Relaxed point defects in Te5O4F22 (I41/a)

Each is one defect in a periodic cell, named by the atoms that it adds and removes. Nearby atoms may have rearranged, and its site needn't be the most stable one. Unless it was free, the lattice is the bulk crystal's, which may come from another functional.

Sb in place of one Te atom (F44O8SbTe9, charge +1), loosely relaxed in r2SCAN+rVV10:
62
Lattice="-9.527 0 0 0 -9.527 0 -4.7635 -4.7635 9.5933" pbc="T T T"
F -6.227 -7.536 0.416
F -8.023 -9.406 0.705
F -9.872 -7.427 0.701
F -3.879 -5.965 0.714
F -1.469 -4.877 0.711
F -5.512 -0.566 1.028
F -3.618 -3.463 1.237
F -6.088 -4.662 1.635
F -2.944 -9.214 1.672
Te -6.597 -8.795 1.684
F -8.418 -3.597 1.729
F -1.515 -1.823 1.727
Te -2.876 -4.993 1.905
O -8.167 -6.146 2.034
O -7.862 -7.461 2.632
Sb -10.008 -7.355 2.552
O -2.223 -6.617 2.604
F -5.275 -8.105 2.748
O -10.092 -9.217 2.879
Te -7.357 -4.476 2.943
Te -2.168 -10.222 3.017
F -7.178 -9.845 3.065
F -1.824 -4.049 3.092
F -4.157 -5.088 3.215
F -3.718 -1.652 3.213
F -6.531 -2.977 3.556
F -6.509 -5.609 4.101
F -8.738 -4.294 4.131
F -2.811 -8.967 4.207
F -10.875 -11.187 4.334
F -9.621 -6.761 4.265
F -5.669 -10.722 5.394
F -7.261 -8.663 5.44
F -4.733 -7.243 5.354
F -3.648 -3.45 5.419
F -11.694 -5.593 5.469
F -8.158 -11.01 6.036
F -10.282 -8.76 6.263
F -10.731 -3.351 6.323
F -6.855 -4.058 6.432
F -12.378 -10.303 6.493
F -8.881 -5.667 6.583
Te -6.775 -9.968 6.656
Te -12.222 -4.343 6.713
O -6.559 -6.621 7.144
O -12.449 -7.695 7.195
Te -4.743 -7.167 7.204
O -4.239 -5.338 7.153
O -5.303 -8.976 7.317
Te -11.422 -9.219 7.634
Te -7.565 -5.14 7.75
F -12.77 -12.613 7.941
F -6.323 -11.274 7.866
F -7.903 -9.207 7.9
F -10.341 -10.643 8.041
F -11.242 -5.183 8.038
F -8.609 -13.264 8.319
F -10.468 -8.171 8.804
F -6.25 -4.605 8.923
F -12.559 -9.718 9.002
F -4.723 -7.103 9.054
F -8.303 -6.203 9.053

Sb in place of one Te atom (F44O8SbTe9, atomic moments summing to 0.8 μB), loosely relaxed in r2SCAN+rVV10:
62
Lattice="-9.527 0 0 0 -9.527 0 -4.7635 -4.7635 9.5933" pbc="T T T"
F -9.538 -7.132 0.548
F -8.004 -9.726 0.626
F -5.861 -8.199 0.636
F -3.648 -6.072 0.644
F -1.536 -4.548 0.635
F -3.821 -3.606 1.393
F -5.708 -1.146 1.389
F -7.91 -3.098 1.644
F -1.632 -1.652 1.648
F -3.169 -9.086 1.664
F -6.376 -5.197 1.655
Te -6.738 -9.235 1.872
Te -2.791 -5.038 1.899
O -10.11 -8.944 2.358
O -7.72 -7.709 2.406
Te -9.529 -7.138 2.394
O -1.808 -6.563 2.43
O -8.958 -5.329 2.374
Te -2.101 -9.926 2.911
Te -7.432 -4.348 2.906
F -7.588 -10.291 3.124
F -5.495 -8.763 3.145
F -4.048 -5.517 3.149
F -1.944 -3.97 3.14
F -3.527 -10.963 3.42
F -5.993 -3.321 3.394
F -10.58 -10.778 4.153
F -2.59 -8.666 4.166
F -9.513 -7.157 4.24
F -6.947 -5.608 4.164
F -8.458 -3.48 4.156
F -4.774 -7.055 5.339
F -5.849 -10.831 5.432
F -7.354 -8.702 5.422
F -11.633 -5.626 5.408
F -3.786 -3.609 5.477
F -10.556 -3.179 6.118
F -8.331 -10.991 6.179
F -12.36 -10.303 6.46
F -10.27 -8.765 6.452
F -8.825 -5.548 6.461
F -6.723 -4.023 6.473
Sb -11.97 -4.253 6.645
Te -6.894 -9.975 6.673
O -12.52 -7.728 7.142
O -5.355 -8.993 7.208
Te -4.805 -7.207 7.176
O -6.597 -6.604 7.166
O -4.197 -5.323 7.203
Te -11.518 -9.245 7.712
Te -7.581 -5.073 7.723
F -6.413 -11.211 7.942
F -7.935 -9.108 7.923
F -12.604 -12.621 7.978
F -11.121 -5.27 7.982
F -8.595 -13.163 8.233
F -10.482 -10.663 8.23
F -10.674 -8.186 8.95
F -12.788 -9.704 8.966
F -4.736 -7.047 9.017
F -8.413 -6.122 8.977
F -6.296 -4.599 8.96

One Te vacancy (F88O16Te19), relaxed in r2SCAN+rVV10:
123
Lattice="4.7635 -4.7635 9.5933 -4.7635 4.7635 9.5933 -9.527 -9.527 19.1865" pbc="T T T"
F -0.752 -0.807 1.959
F -1.648 -1.393 4.301
F 1.178 -1.447 6.215
F -0.828 0.717 6.606
F -2.942 -0.791 6.656
O -3.039 1.805 7.342
Te -2.073 0.271 7.882
F -3.217 -3.14 7.987
F 0.867 -3.574 8.183
F -1.046 -1.166 8.375
F -3.33 -0.193 9.145
F -3.312 -4.966 10.235
F -1.185 -3.452 10.177
F -4.84 -2.375 10.162
F 1.05 -1.559 10.256
F -1.659 -0.491 11.322
F -3.145 1.635 11.31
Te -2.027 -4.465 11.457
O 2.649 -3.257 11.507
F 1.481 -5.562 11.959
O -5.362 -4.214 11.953
O -3 -2.937 12.004
Te -4.821 -2.393 12.008
O -4.257 -0.578 12.017
Te -2.711 0.369 12.568
F -2.836 -5.502 12.749
F -0.735 -3.973 12.667
Te 2.911 -4.728 12.766
F 0.612 -0.958 12.76
F -5.765 -6.033 13.804
F -2.262 -0.903 13.822
F -3.736 1.258 13.807
F -4.813 -2.43 13.854
F 1.808 -3.92 14.002
F -6.97 -0.796 14.998
F -1.055 -5.985 15.054
F -2.593 -3.883 15.064
F -0.087 -2.391 15.066
F -3.546 -6.197 15.728
F -6.035 1.46 15.864
F -7.61 -5.543 16.023
F -5.508 -4.019 16.001
F -4.107 -0.758 16.068
F -1.987 0.748 16.085
Te -2.137 -5.173 16.298
Te -7.482 0.417 16.288
O -7.743 -2.951 16.705
O -0.648 -4.195 16.939
Te -0.084 -2.381 16.912
O -1.897 -1.816 16.865
O 0.534 -0.583 16.918
Te -6.763 -4.475 17.263
Te -2.875 -0.269 17.341
F -7.816 -7.882 17.392
F -1.693 -6.467 17.524
F -3.244 -4.376 17.538
F -6.447 -0.472 17.528
F -3.866 -8.378 17.641
F -5.74 -5.912 17.77
F -8.024 -4.936 18.522
F -5.892 -3.43 18.498
F -3.777 -1.254 18.6
F -1.644 0.23 18.616
F -0.125 -2.357 18.758
F -8.923 -7.301 19.615
F -5.627 -8.465 19.732
F -3.712 -6.121 19.85
F -1.556 -4.643 19.777
F -3.824 -3.62 20.495
F -5.785 -1.148 20.547
F -6.393 -5.115 20.797
F -7.899 -3.013 20.814
F -3.157 -9.237 20.858
Te -6.579 -9.398 21.01
O -8.902 -7.841 20.97
Te -2.822 -5.053 21.051
O -7.643 -7.751 21.412
F -8.866 -5.258 21.608
O -1.869 -6.579 21.651
Te -2.072 -10.008 22.132
Te -7.403 -4.257 22.071
F -1.962 -3.936 22.237
F -7.531 -10.337 22.293
F -5.436 -8.782 22.325
F -4.078 -5.446 22.334
F -5.956 -3.239 22.55
F -3.469 -11.07 22.668
F -9.918 -8.69 23.146
F -2.602 -8.726 23.344
F -6.915 -5.546 23.285
F -8.42 -3.407 23.337
F -4.808 -7.165 24.496
F -5.889 -10.836 24.609
F -7.396 -8.701 24.622
F -11.855 -5.823 24.606
F -3.721 -3.437 24.639
F -10.818 -3.499 25.138
F -8.799 -5.547 25.504
F -6.692 -4.022 25.586
Te -12.236 -4.463 25.789
Te -6.895 -9.959 25.871
Te -4.796 -7.165 26.343
O -6.614 -6.614 26.333
O -5.353 -8.981 26.375
O -4.255 -5.344 26.355
Te -7.595 -5.066 26.808
F -11.107 -5.256 27.01
F -6.405 -11.217 27.118
F -7.927 -9.116 27.146
F -8.517 -6.071 28.039
F -6.381 -4.581 28.107
F -4.785 -7.162 28.19
F -10.707 -8.221 28.295
F -12.557 -5.189 29.325
F -6.333 -9.61 29.461
F -8.573 -8.594 30.223
F -10.305 -6.109 30.301
F -6.332 -6.527 30.509
Te -7.607 -10.074 30.709
O -6.503 -11.55 31.349
F -6.696 -9.074 31.962
F -10.783 -8.166 32.263
F -8.563 -8.423 34.142

I in place of one Te atom (F44IO8Te9, charge -1), relaxed in r2SCAN+rVV10:
62
Lattice="-9.527 0 0 0 -9.527 0 -4.7635 -4.7635 9.5933" pbc="T T T"
F -9.503 -7.154 0.439
F -7.881 -9.733 0.636
F -5.716 -8.262 0.615
F -3.822 -6.022 0.614
F -1.648 -4.56 0.636
F -3.895 -3.587 1.394
F -5.63 -1.175 1.391
F -3.148 -9.201 1.639
F -6.367 -5.087 1.639
F -7.838 -2.951 1.63
F -1.699 -1.824 1.626
Te -6.619 -9.236 1.902
Te -2.911 -5.058 1.902
O -10.103 -9.116 2.378
O -7.569 -7.729 2.418
I -9.525 -7.151 2.398
O -1.963 -6.566 2.408
O -8.936 -5.2 2.377
Te -2.086 -10.059 2.893
Te -7.436 -4.24 2.894
F -7.473 -10.299 3.156
F -5.329 -8.839 3.166
F -4.201 -5.449 3.169
F -2.052 -3.999 3.159
F -3.557 -11.041 3.405
F -5.975 -3.243 3.406
F -10.648 -10.97 4.181
F -2.576 -8.794 4.158
F -6.931 -5.5 4.16
F -8.414 -3.342 4.181
F -9.525 -7.145 4.359
F -4.763 -7.143 5.349
F -7.327 -8.669 5.416
F -11.723 -5.625 5.42
F -5.825 -10.809 5.464
F -3.696 -3.483 5.461
F -8.312 -10.945 6.19
F -10.737 -3.349 6.193
F -10.27 -8.808 6.432
F -8.784 -5.482 6.43
F -12.385 -10.32 6.477
F -6.67 -3.969 6.477
Te -6.872 -9.923 6.685
Te -12.18 -4.369 6.685
O -5.344 -8.948 7.228
O -12.487 -7.726 7.162
Te -4.763 -7.144 7.194
O -6.568 -6.564 7.161
O -4.182 -5.341 7.229
Te -11.515 -9.254 7.705
Te -7.541 -5.035 7.705
F -7.941 -9.054 7.911
F -11.114 -5.238 7.914
F -12.629 -12.652 7.958
F -6.424 -11.166 7.959
F -8.561 -13.12 8.199
F -10.498 -10.699 8.2
F -10.628 -8.21 8.927
F -8.427 -6.08 8.926
F -12.77 -9.71 8.972
F -4.766 -7.144 9.04
F -6.285 -4.578 8.97

I in place of one Te atom (F88IO16Te19, charge +1), loosely relaxed in r2SCAN+rVV10:
124
Lattice="4.7635 -4.7635 -9.5933 -4.7635 4.7635 -9.5933 9.527 9.527 0" pbc="T T T"
F 5.714 5.924 -17.789
F 3.143 4.29 -17.507
F 7.919 7.917 -17.526
O -0.553 0.614 -16.806
O 1.767 1.825 -16.765
Te 7.389 9.117 -16.251
F 1.91 -0.761 -16.064
F 7.593 5.555 -16.062
F 5.486 4.023 -16.041
F 3.565 6.193 -15.757
F 5.961 8.098 -15.755
F -0.005 2.382 -14.959
F 2.56 3.876 -15.019
F 8.477 8.294 -15.032
F 6.967 10.413 -15.021
F 3.694 -1.278 -13.763
F 2.177 0.848 -13.768
F 4.755 2.382 -13.841
F 7.338 3.915 -13.764
F 5.823 6.044 -13.751
F 3.697 8.238 -13.754
F 8.296 6.203 -13.008
F 10.759 8.093 -12.997
F -0.724 0.755 -12.739
F 0.716 3.992 -12.739
F 10.242 4.005 -12.743
F 2.812 5.519 -12.734
F 6.707 8.758 -12.732
Te 2.673 -0.41 -12.506
Te 6.86 5.174 -12.505
Te 2.663 9.109 -12.506
O 4.196 0.568 -11.972
O 6.574 1.808 -12.016
Te 4.766 2.383 -11.993
O 2.949 2.939 -12.014
O 5.328 4.192 -11.97
O 4.196 10.09 -11.972
O 6.574 11.34 -12.015
Te 4.758 11.9 -11.992
Te 7.552 0.278 -11.485
Te 1.969 4.465 -11.473
Te 11.496 4.473 -11.485
Te 7.551 9.812 -11.472
F 1.615 0.436 -11.252
F -1.621 4.32 -11.25
F 7.915 4.321 -11.256
F 3.143 -1.663 -11.242
F 6.391 6.424 -11.243
F 3.132 7.857 -11.245
F 0.934 5.899 -10.984
F 10.475 5.914 -10.986
F 8.585 8.378 -10.982
F 6.292 -0.208 -10.219
F -1.101 1.319 -10.229
F 8.415 1.303 -10.225
F 1.093 3.432 -10.229
F 10.632 3.449 -10.225
F 3.228 4.95 -10.218
F 12.756 4.961 -10.221
F 6.293 9.33 -10.215
F 4.761 2.373 -10.144
F 4.769 11.914 -10.143
F 4.768 -2.39 -9.026
F 3.27 0.185 -8.967
F -3.266 4.58 -8.958
F 6.295 4.56 -8.966
F 8.436 6.079 -8.953
F 4.762 7.144 -9.04
F 1.099 8.217 -8.952
F 10.676 8.203 -8.954
F 3.238 9.734 -8.967
F -1.147 6.091 -8.95
F 0.956 1.188 -8.225
F -0.949 3.579 -8.22
F 8.583 3.608 -8.194
F 6.372 1.611 -7.929
F 3.132 3.101 -7.942
F 1.599 5.204 -7.925
F 11.151 5.238 -7.916
F 7.936 9.087 -7.922
F 6.4 11.191 -7.938
Te 1.976 -0.241 -7.735
Te -1.97 5.006 -7.728
Te 7.552 5.051 -7.711
Te 1.982 9.245 -7.711
I 4.765 -2.384 -7.196
O 2.998 -1.828 -7.186
O 5.319 -0.618 -7.215
O 4.195 5.333 -7.22
O 6.578 6.578 -7.171
Te 4.765 7.146 -7.195
O 2.954 7.717 -7.169
O 5.336 8.959 -7.216
Te 6.902 0.409 -6.657
Te 2.671 4.36 -6.679
Te 6.863 9.931 -6.677
F 0.777 -0.767 -6.458
F 2.864 0.761 -6.478
F 6.705 3.978 -6.468
F -0.766 5.536 -6.456
F 8.812 5.514 -6.45
F -1.22 1.435 -6.194
F 1.227 3.33 -6.191
F 5.814 1.23 -5.437
F 3.699 3.476 -5.438
F 2.176 5.615 -5.424
F 7.355 8.676 -5.421
F 5.839 10.817 -5.434
F 4.766 7.142 -5.35
F 2.583 -0.857 -4.173
F 1.062 1.268 -4.169
F 6.951 5.604 -4.172
F 9.531 7.144 -4.247
F 3.527 1.423 -3.409
F 5.991 3.315 -3.411
F 4.043 5.506 -3.151
F 1.931 3.98 -3.131
F 7.591 10.298 -3.131
Te 2.086 0.401 -2.913
O 7.713 7.708 -2.421
O 10.091 8.951 -2.375
F 6.37 5.199 -1.666
F 1.616 1.655 -1.649
F 3.809 3.601 -1.39

I in place of one Te atom (F88IO16Te19, atomic moments summing to 0.9 μB), loosely relaxed in r2SCAN+rVV10:
124
Lattice="4.7635 -4.7635 -9.5933 -4.7635 4.7635 -9.5933 9.527 9.527 0" pbc="T T T"
F 5.709 5.906 -17.801
F 3.17 4.374 -17.526
F 7.872 7.806 -17.546
O 1.874 1.809 -16.762
I 0.006 2.386 -16.788
O 8.955 10.044 -16.811
Te 7.414 9.065 -16.277
F 7.582 5.523 -16.052
F 1.991 -0.781 -16.049
F 5.481 4.003 -16.042
F 3.567 6.255 -15.784
F 5.963 8.052 -15.782
F 2.599 3.965 -15.027
F 8.433 8.184 -15.021
F 6.934 10.338 -15.03
F 0.004 2.382 -14.887
F 2.192 0.845 -13.772
F 4.764 2.375 -13.838
F 7.338 3.904 -13.758
F 3.694 8.249 -13.753
F 3.699 -1.291 -13.749
F 5.819 6.034 -13.749
F 8.292 6.188 -12.997
F 10.752 8.087 -13.007
F 8.783 10.243 -12.758
F 0.722 4.012 -12.745
F 10.239 4.003 -12.737
F 2.834 5.534 -12.721
F 6.668 8.733 -12.716
Te 2.663 -0.415 -12.51
Te 6.853 5.165 -12.502
Te 2.664 9.118 -12.504
O 4.192 0.563 -11.968
O 6.574 1.808 -12.017
Te 4.761 2.372 -11.992
O 2.951 2.945 -12.019
O 5.328 4.184 -11.965
O 4.191 10.098 -11.968
O 6.568 11.329 -12.021
Te 7.554 0.282 -11.475
Te 1.974 4.474 -11.48
Te 11.492 4.469 -11.475
Te 7.537 9.796 -11.483
F 1.599 0.443 -11.271
F -1.605 4.309 -11.272
F 7.91 4.316 -11.251
F 3.121 -1.664 -11.24
F 6.384 6.416 -11.24
F 3.133 7.865 -11.244
F 0.949 5.914 -10.989
F 10.465 5.908 -10.98
F 8.561 8.356 -10.993
F 6.294 -0.192 -10.215
F -1.106 1.302 -10.247
F 8.426 1.32 -10.234
F 1.101 3.443 -10.235
F 10.621 3.432 -10.233
F 12.752 4.948 -10.216
F 3.237 4.952 -10.223
F 6.282 9.327 -10.215
F 4.768 2.379 -10.145
F 4.762 11.908 -10.145
F 4.77 -2.382 -9.096
F 3.187 0.222 -8.956
F -3.176 4.557 -8.953
F 6.302 4.593 -8.965
F -1.025 6.056 -8.957
F 8.432 6.111 -8.961
F 4.761 7.147 -9.04
F 1.104 8.196 -8.958
F 10.562 8.249 -8.964
F 3.233 9.712 -8.966
F 0.896 1.189 -8.193
F -0.886 3.588 -8.195
F 8.591 3.639 -8.207
F 6.424 1.733 -7.951
F 3.158 3.102 -7.938
F 1.637 5.2 -7.932
F 11.131 5.166 -7.937
F 7.9 9.098 -7.928
F 6.38 11.198 -7.937
Te 1.916 -0.26 -7.708
Te -1.905 5.033 -7.703
Te 7.565 5.077 -7.713
Te 1.97 9.231 -7.711
O 2.901 -1.799 -7.177
O 5.345 -0.509 -7.213
O 4.215 5.336 -7.215
O 6.582 6.601 -7.174
Te 4.766 7.151 -7.194
O 2.951 7.706 -7.171
O 5.319 8.966 -7.212
Te 6.884 0.474 -6.683
Te 2.69 4.354 -6.676
Te 6.846 9.946 -6.674
F 2.777 0.789 -6.457
F 6.719 4.021 -6.46
F 8.818 5.545 -6.452
F -0.648 5.493 -6.433
F 10.184 8.803 -6.439
F -1.242 1.442 -6.179
F 1.252 3.331 -6.173
F 5.864 1.352 -5.425
F 3.729 3.489 -5.43
F 2.206 5.616 -5.422
F 7.326 8.684 -5.418
F 5.812 10.814 -5.427
F 4.767 7.147 -5.347
F 2.57 -0.853 -4.18
F 1.054 1.28 -4.152
F 6.944 5.614 -4.168
F 9.521 7.149 -4.245
F 3.537 1.427 -3.418
F 5.986 3.33 -3.401
F 1.938 3.984 -3.127
F 4.041 5.509 -3.148
F 7.578 10.296 -3.127
Te 2.097 0.404 -2.918
Te 9.524 7.145 -2.399
O 7.711 7.709 -2.425
O 10.097 8.954 -2.37
F 6.368 5.203 -1.662
F 1.644 1.649 -1.643
F 3.817 3.609 -1.385

I in place of one Te atom (F44IO8Te9, charge +1), relaxed in HSE06:
62
Lattice="-9.527 0 0 0 -9.527 0 -4.7635 -4.7635 9.5933" pbc="T T T"
F -8.024 -9.72 0.636
F -9.521 -7.155 0.581
F -3.599 -6.107 0.644
F -1.5 -4.574 0.63
F -5.924 -8.19 0.653
F -3.812 -3.607 1.378
F -5.715 -1.165 1.384
F -3.144 -9.056 1.69
F -6.381 -5.235 1.689
F -7.937 -3.171 1.667
F -1.597 -1.599 1.665
Te -6.748 -9.274 1.864
Te -2.778 -5.025 1.856
O -10.094 -8.897 2.383
O -7.78 -7.719 2.417
I -9.526 -7.151 2.396
O -1.745 -6.581 2.402
O -8.957 -5.405 2.378
Te -2.124 -9.926 2.934
Te -7.405 -4.37 2.934
F -7.618 -10.294 3.109
F -5.549 -8.745 3.134
F -3.975 -5.555 3.126
F -1.909 -4.006 3.103
F -3.542 -10.959 3.414
F -5.99 -3.333 3.417
F -10.569 -10.75 4.146
F -8.491 -3.553 4.147
F -2.57 -8.648 4.161
F -9.532 -7.145 4.211
F -6.956 -5.647 4.161
F -5.823 -10.785 5.428
F -7.348 -8.681 5.427
F -4.762 -7.141 5.354
F -11.701 -5.609 5.431
F -3.699 -3.504 5.431
F -8.277 -10.959 6.184
F -10.773 -3.331 6.188
F -12.341 -10.286 6.46
F -10.257 -8.754 6.455
F -8.795 -5.535 6.453
F -6.71 -4.003 6.46
Te -6.849 -9.93 6.68
Te -12.2 -4.359 6.684
O -5.341 -8.94 7.209
O -12.494 -7.723 7.178
Te -4.763 -7.143 7.195
O -6.559 -6.564 7.18
O -4.182 -5.347 7.214
Te -11.504 -9.231 7.709
Te -7.55 -5.056 7.709
F -12.676 -12.639 7.939
F -6.371 -11.176 7.935
F -7.904 -9.092 7.928
F -11.146 -5.199 7.931
F -8.578 -13.155 8.203
F -10.476 -10.658 8.206
F -12.754 -9.729 8.962
F -10.651 -8.203 8.961
F -4.763 -7.145 9.037
F -8.405 -6.083 8.961
F -6.301 -4.557 8.962
